Relaxed structures: Pbcn V2C(010) on P-3m1 CaCd2As2(0001)

3 cells of V2C(010) on 4 of CaCd2As2(0001), with [100] along [11-20]; the film is strained by +1.6% and −2.4% in the plane and +0.4% along its normal. The learned potential PET-MAD placed the film on the substrate, for up to three pairs of terminations. DFT then relaxed up to 6 Å on each side of the interface, with the rest of the substrate held and the rest of the film rigid, and the same atoms of each slab alone.

The interface (32 As, 30 C, 16 Ca, 32 Cd and 60 V atoms), relaxed in r2SCAN+rVV10:
170
Lattice="4.3977 0 0 0 15.234 0 0 0 56" pbc="T T F"
Cd 2.197 1.271 7.483
Cd 4.396 5.08 7.483
Cd 2.197 8.888 7.483
Cd 4.396 12.697 7.483
As 4.393 2.54 8.053
As 2.194 6.349 8.053
As 4.393 10.157 8.053
As 2.194 13.966 8.053
Ca 0.002 0.005 9.857
Ca 2.201 3.813 9.857
Ca 0.002 7.622 9.857
Ca 2.201 11.43 9.857
As 2.198 1.27 11.538
As 4.397 5.078 11.538
As 2.198 8.887 11.538
As 4.397 12.695 11.538
Cd 0 2.539 12.45
Cd 2.199 6.348 12.45
Cd 0 10.156 12.45
Cd 2.199 13.964 12.45
Cd 2.199 1.27 14.356
Cd 0 5.078 14.356
Cd 2.199 8.886 14.356
Cd 0 12.695 14.356
As 0 2.539 15.294
As 2.199 6.348 15.294
As 0 10.156 15.294
As 2.199 13.964 15.294
Ca 0 0 16.98
Ca 2.199 3.809 16.98
Ca 0 7.617 16.98
Ca 2.199 11.425 16.98
As 2.199 1.27 18.667
As 0 5.078 18.667
As 2.199 8.886 18.667
As 0 12.695 18.667
Cd 0 2.539 19.604
Cd 2.199 6.348 19.604
Cd 0 10.156 19.604
Cd 2.199 13.964 19.604
Cd 2.199 1.27 21.511
Cd 0 5.078 21.511
Cd 2.199 8.886 21.511
Cd 0 12.695 21.511
As 0 2.539 22.448
As 2.199 6.348 22.448
As 0 10.156 22.448
As 2.199 13.964 22.448
Ca 0 0 24.135
Ca 2.199 3.809 24.135
Ca 0 7.617 24.135
Ca 2.199 11.425 24.135
As 2.199 1.27 25.822
As 0 5.078 25.822
As 2.199 8.886 25.822
As 0 12.695 25.822
Cd 0 2.539 26.759
Cd 2.199 6.348 26.759
Cd 0 10.156 26.759
Cd 2.199 13.964 26.759
Cd 2.199 1.27 28.666
Cd 0 5.078 28.666
Cd 2.199 8.886 28.666
Cd 0 12.695 28.666
As 2.18 13.943 29.502
As 0.027 2.578 29.597
As 4.361 10.138 29.593
As 2.249 6.336 29.695
Ca 4.343 0.025 31.06
Ca 2.039 11.411 31.248
Ca 0.206 7.705 31.31
Ca 2.345 3.692 31.505
As 4.176 12.894 32.611
As 2.082 0.944 32.84
As 1.774 9.134 33.508
As 0.517 4.718 33.622
Cd 2.818 6.516 33.551
Cd 4.313 1.738 33.946
Cd 1.924 13.582 33.865
Cd 4.036 10.769 33.989
V 2 0.495 35.611
V 4.057 13.7 35.646
V 4.073 8.54 35.684
V 1.864 10.427 35.74
C 3.038 2.115 35.803
V 4.115 3.749 35.828
C 2.896 6.993 35.78
C 2.929 12.067 35.755
V 1.696 5.444 35.891
V 1.768 13.098 36.945
V 4.225 1.056 36.968
C 3.004 9.547 37.047
V 4.174 11.166 36.989
C 2.999 14.695 36.986
V 1.808 2.918 37.074
C 2.939 4.548 37.147
V 4.093 6.176 37.133
V 1.765 7.977 37.081
V 1.931 0.31 38.536
C 0.774 1.967 38.531
C 0.787 12.142 38.481
V 4.035 13.799 38.524
V 4.029 3.631 38.609
V 1.903 5.418 38.635
C 0.769 7.072 38.592
V 4.026 8.717 38.589
V 1.925 10.48 38.558
V 4.031 1.076 39.892
V 1.904 2.85 39.927
V 1.918 7.967 39.934
V 4.047 11.27 39.895
V 1.921 13.018 39.878
C 0.78 14.665 39.936
C 0.771 4.51 39.979
V 4.037 6.172 39.952
C 0.778 9.617 39.955
V 1.828 0.339 41.448
C 2.975 1.98 41.406
V 4.122 3.622 41.446
V 1.828 5.417 41.448
C 2.975 7.058 41.406
V 4.122 8.7 41.446
V 1.828 10.495 41.448
C 2.975 12.136 41.406
V 4.122 13.778 41.446
V 4.124 1.081 42.79
V 1.828 2.878 42.788
C 2.975 4.52 42.831
V 4.124 6.159 42.79
V 1.828 7.956 42.788
C 2.975 9.598 42.831
V 4.124 11.237 42.79
V 1.828 13.034 42.788
C 2.975 14.676 42.831
V 1.913 0.335 44.313
C 0.777 1.979 44.27
V 4.037 3.625 44.315
V 1.913 5.413 44.313
C 0.777 7.057 44.27
V 4.037 8.703 44.315
V 1.913 10.491 44.313
C 0.777 12.135 44.27
V 4.037 13.781 44.315
V 4.028 1.08 45.653
V 1.922 2.879 45.652
C 0.777 4.518 45.688
V 4.028 6.158 45.653
V 1.922 7.957 45.652
C 0.777 9.596 45.688
V 4.028 11.236 45.653
V 1.922 13.035 45.652
C 0.777 14.674 45.688
C 2.976 1.978 47.141
C 2.976 7.056 47.141
C 2.976 12.133 47.141
V 1.775 0.357 47.211
V 4.178 3.598 47.211
V 1.775 5.435 47.211
V 4.178 8.676 47.211
V 1.775 10.513 47.211
V 4.178 13.754 47.211
V 4.079 1.013 48.443
V 1.869 2.944 48.438
V 4.079 6.091 48.443
V 1.869 8.022 48.438
V 4.079 11.169 48.443
V 1.869 13.1 48.438
C 2.978 4.517 48.553
C 2.978 9.595 48.553
C 2.978 14.673 48.553

The strained slab of Pbcn V2C(010) alone (30 C and 60 V atoms), relaxed in r2SCAN+rVV10:
90
Lattice="4.3977 0 0 0 15.234 0 0 0 25.92" pbc="T T F"
V 1.87 0.392 6.614
C 2.964 1.986 6.591
V 4.056 3.58 6.613
V 1.871 5.47 6.614
C 2.964 7.064 6.592
V 4.057 8.658 6.613
V 1.872 10.548 6.613
C 2.964 12.142 6.591
V 4.058 13.735 6.614
V 4.162 1.054 7.855
V 1.766 2.918 7.856
C 2.964 4.525 7.915
V 4.162 6.132 7.855
V 1.766 7.996 7.856
C 2.964 9.603 7.915
V 4.163 11.21 7.856
V 1.766 13.073 7.856
C 2.964 14.681 7.914
V 1.902 0.332 9.41
C 0.765 1.986 9.379
V 4.026 3.64 9.41
V 1.902 5.41 9.411
C 0.765 7.064 9.379
V 4.026 8.718 9.41
V 1.902 10.488 9.411
C 0.765 12.142 9.379
V 4.026 13.796 9.41
V 4.026 1.099 10.752
V 1.901 2.872 10.752
C 0.765 4.525 10.798
V 4.027 6.178 10.752
V 1.901 7.95 10.752
C 0.765 9.603 10.798
V 4.027 11.255 10.752
V 1.901 13.028 10.752
C 0.765 14.681 10.798
C 2.964 1.986 12.247
C 2.964 7.064 12.247
C 2.964 12.142 12.247
V 1.817 0.344 12.289
V 4.111 3.627 12.287
V 1.817 5.423 12.289
V 4.111 8.705 12.287
V 1.817 10.501 12.289
V 4.111 13.783 12.287
V 4.113 1.086 13.631
V 1.817 2.883 13.628
V 4.113 6.164 13.631
V 1.817 7.961 13.628
V 4.113 11.242 13.631
V 1.817 13.039 13.628
C 2.964 4.525 13.672
C 2.964 9.603 13.672
C 2.964 14.681 13.672
C 0.766 1.984 15.111
C 0.766 7.062 15.111
C 0.766 12.14 15.111
V 1.902 0.34 15.154
V 4.026 3.63 15.155
V 1.902 5.418 15.154
V 4.026 8.708 15.155
V 1.902 10.496 15.154
V 4.026 13.786 15.155
V 4.016 1.085 16.494
V 1.911 2.884 16.493
C 0.766 4.523 16.529
V 4.016 6.163 16.494
V 1.911 7.962 16.493
C 0.766 9.601 16.529
V 4.016 11.241 16.494
V 1.911 13.04 16.493
C 0.766 14.679 16.529
C 2.964 1.983 17.982
C 2.964 7.061 17.982
C 2.964 12.139 17.982
V 1.764 0.362 18.052
V 4.167 3.603 18.052
V 1.764 5.44 18.052
V 4.167 8.681 18.052
V 1.764 10.518 18.052
V 4.167 13.759 18.052
V 4.067 1.018 19.284
V 1.858 2.949 19.279
V 4.067 6.096 19.284
V 1.858 8.027 19.279
V 4.067 11.174 19.284
V 1.858 13.105 19.279
C 2.966 4.522 19.393
C 2.966 9.6 19.393
C 2.966 14.678 19.393

The interface (32 As, 30 C, 16 Ca, 32 Cd and 60 V atoms), relaxed in r2SCAN+rVV10:
170
Lattice="4.3977 0 0 0 15.234 0 0 0 56" pbc="T T F"
Cd 2.197 1.271 7.439
Cd 4.396 5.08 7.439
Cd 2.197 8.888 7.439
Cd 4.396 12.697 7.439
As 4.393 2.54 8.008
As 2.194 6.349 8.008
As 4.393 10.157 8.008
As 2.194 13.966 8.008
Ca 0.002 0.005 9.812
Ca 2.201 3.813 9.812
Ca 0.002 7.622 9.812
Ca 2.201 11.43 9.812
As 2.198 1.27 11.494
As 4.397 5.078 11.494
As 2.198 8.887 11.494
As 4.397 12.695 11.494
Cd 0 2.539 12.405
Cd 2.199 6.348 12.405
Cd 0 10.156 12.405
Cd 2.199 13.964 12.405
Cd 2.199 1.27 14.312
Cd 0 5.078 14.312
Cd 2.199 8.886 14.312
Cd 0 12.695 14.312
As 0 2.539 15.249
As 2.199 6.348 15.249
As 0 10.156 15.249
As 2.199 13.964 15.249
Ca 0 0 16.936
Ca 2.199 3.809 16.936
Ca 0 7.617 16.936
Ca 2.199 11.425 16.936
As 2.199 1.27 18.622
As 0 5.078 18.622
As 2.199 8.886 18.622
As 0 12.695 18.622
Cd 0 2.539 19.56
Cd 2.199 6.348 19.56
Cd 0 10.156 19.56
Cd 2.199 13.964 19.56
Cd 2.199 1.27 21.467
Cd 0 5.078 21.467
Cd 2.199 8.886 21.467
Cd 0 12.695 21.467
As 0 2.539 22.404
As 2.199 6.348 22.404
As 0 10.156 22.404
As 2.199 13.964 22.404
Ca 0 0 24.091
Ca 2.199 3.809 24.091
Ca 0 7.617 24.091
Ca 2.199 11.425 24.091
As 2.199 1.27 25.777
As 0 5.078 25.777
As 2.199 8.886 25.777
As 0 12.695 25.777
Cd 0 2.539 26.715
Cd 2.199 6.348 26.715
Cd 0 10.156 26.715
Cd 2.199 13.964 26.715
Cd 2.199 1.27 28.622
Cd 0 5.078 28.622
Cd 2.199 8.886 28.622
Cd 0 12.695 28.622
As 0.035 2.524 29.53
As 2.22 6.33 29.46
As 4.373 10.192 29.566
As 2.156 13.95 29.659
Ca 0.062 7.642 31.043
Ca 4.22 0.12 31.247
Ca 2.35 3.784 31.172
Ca 2.066 11.259 31.509
As 0.298 5.254 32.536
As 2.346 8.484 32.882
As 2.377 1.508 33.339
Cd 1.647 14.109 33.441
As 3.968 12.297 33.56
Cd 2.585 5.859 33.845
Cd 0.179 3.159 33.958
Cd 0.102 9.354 33.974
C 1.522 4.404 35.648
V 0.528 6.156 35.628
V 2.442 8.001 35.617
V 0.546 0.987 35.658
V 2.394 2.661 35.676
C 1.541 9.756 35.674
V 0.671 11.465 35.722
C 1.557 14.563 35.687
V 2.643 12.988 35.752
C 3.705 7.06 36.925
C 3.696 1.89 36.984
V 0.359 3.582 37.021
V 2.588 5.395 37.004
V 0.438 8.689 37.03
V 2.597 0.26 37.14
V 2.675 10.47 37.103
C 3.8 12.122 37.09
V 0.48 13.795 37.179
V 0.454 1.091 38.431
V 2.581 2.826 38.423
C 3.696 4.5 38.44
V 0.439 6.164 38.389
V 2.593 7.903 38.401
C 3.759 9.554 38.486
V 0.507 11.208 38.47
V 2.615 12.981 38.474
C 3.732 14.658 38.546
C 1.522 1.962 39.922
V 0.382 3.611 39.942
V 2.665 5.379 39.941
C 1.528 7.021 39.903
C 1.545 12.099 39.946
V 2.67 0.316 39.978
V 0.394 8.665 39.954
V 2.687 10.446 39.971
V 0.399 13.749 39.984
V 0.386 1.052 41.3
V 2.679 2.849 41.298
C 1.533 4.488 41.341
V 0.386 6.13 41.3
V 2.679 7.926 41.298
C 1.533 9.566 41.341
V 0.386 11.208 41.3
V 2.679 13.005 41.298
C 1.533 14.644 41.341
V 2.585 0.309 42.839
C 3.731 1.95 42.796
V 0.48 3.591 42.836
V 2.585 5.387 42.839
C 3.731 7.028 42.796
V 0.48 8.669 42.836
V 2.585 10.465 42.839
C 3.731 12.106 42.796
V 0.48 13.747 42.836
V 0.465 1.054 44.176
V 2.601 2.844 44.175
C 3.732 4.487 44.221
V 0.465 6.132 44.176
V 2.601 7.921 44.175
C 3.732 9.565 44.221
V 0.465 11.21 44.176
V 2.601 12.999 44.175
C 3.732 14.643 44.221
C 1.532 1.947 45.643
C 1.532 7.025 45.643
C 1.532 12.103 45.643
V 2.655 0.303 45.693
V 0.41 3.593 45.693
V 2.655 5.381 45.693
V 0.41 8.671 45.693
V 2.655 10.459 45.693
V 0.41 13.749 45.693
V 0.412 1.065 47.084
V 2.654 2.829 47.079
C 1.534 4.485 47.13
V 0.412 6.143 47.084
V 2.654 7.907 47.079
C 1.534 9.563 47.13
V 0.412 11.221 47.084
V 2.654 12.985 47.079
C 1.534 14.641 47.13
V 2.807 0.29 48.392
V 0.262 3.602 48.392
V 2.807 5.368 48.392
V 0.262 8.68 48.392
V 2.807 10.446 48.392
V 0.262 13.758 48.392
C 3.731 1.947 48.58
C 3.731 7.025 48.58
C 3.731 12.103 48.58

The strained slab of Pbcn V2C(010) alone (30 C and 60 V atoms), relaxed in r2SCAN+rVV10:
90
Lattice="4.3977 0 0 0 15.234 0 0 0 26.88" pbc="T T F"
C 1.552 4.492 6.976
C 1.552 9.57 6.976
C 1.552 14.648 6.976
V 0.604 1.034 7.129
V 2.497 2.872 7.129
V 0.604 6.112 7.129
V 2.498 7.95 7.129
V 0.604 11.19 7.129
V 2.498 13.028 7.129
C 3.75 1.953 8.372
C 3.75 7.031 8.372
C 3.751 12.109 8.372
V 2.627 0.305 8.458
V 0.477 3.601 8.457
V 2.627 5.383 8.458
V 0.477 8.679 8.457
V 2.627 10.461 8.458
V 0.477 13.757 8.457
V 0.483 1.082 9.808
V 2.622 2.825 9.808
V 0.482 6.16 9.808
V 2.622 7.904 9.808
V 0.482 11.238 9.808
V 2.622 12.982 9.808
C 3.751 4.492 9.864
C 3.751 9.57 9.864
C 3.751 14.649 9.864
V 2.69 0.307 11.331
C 1.552 1.953 11.301
V 0.415 3.6 11.33
V 2.69 5.385 11.331
C 1.552 7.031 11.301
V 0.415 8.678 11.33
V 2.69 10.463 11.331
C 1.552 12.109 11.301
V 0.415 13.757 11.33
V 0.406 1.056 12.672
V 2.699 2.852 12.669
C 1.554 4.492 12.712
V 0.406 6.134 12.672
V 2.699 7.93 12.669
C 1.554 9.57 12.712
V 0.406 11.212 12.672
V 2.699 13.008 12.669
C 1.554 14.648 12.712
V 2.605 0.312 14.21
C 3.752 1.954 14.168
V 0.501 3.595 14.208
V 2.605 5.391 14.21
C 3.752 7.032 14.168
V 0.501 8.673 14.208
V 2.605 10.469 14.21
C 3.752 12.11 14.168
V 0.501 13.751 14.208
V 0.486 1.058 15.548
V 2.621 2.847 15.547
V 0.486 6.136 15.548
V 2.621 7.925 15.547
V 0.486 11.214 15.548
V 2.621 13.003 15.547
C 3.752 4.491 15.592
C 3.752 9.569 15.592
C 3.752 14.647 15.592
C 1.552 1.951 17.015
C 1.552 7.029 17.015
C 1.552 12.107 17.015
V 2.675 0.307 17.064
V 0.43 3.597 17.065
V 2.675 5.385 17.064
V 0.43 8.675 17.065
V 2.675 10.463 17.064
V 0.43 13.753 17.065
V 0.432 1.069 18.456
V 2.675 2.832 18.451
C 1.554 4.489 18.502
V 0.432 6.147 18.456
V 2.675 7.91 18.451
C 1.554 9.567 18.502
V 0.432 11.225 18.456
V 2.675 12.988 18.451
C 1.554 14.645 18.502
V 2.827 0.293 19.763
V 0.283 3.606 19.763
V 2.827 5.371 19.763
V 0.283 8.684 19.763
V 2.827 10.449 19.763
V 0.283 13.762 19.763
C 3.752 1.951 19.951
C 3.752 7.029 19.951
C 3.752 12.107 19.951
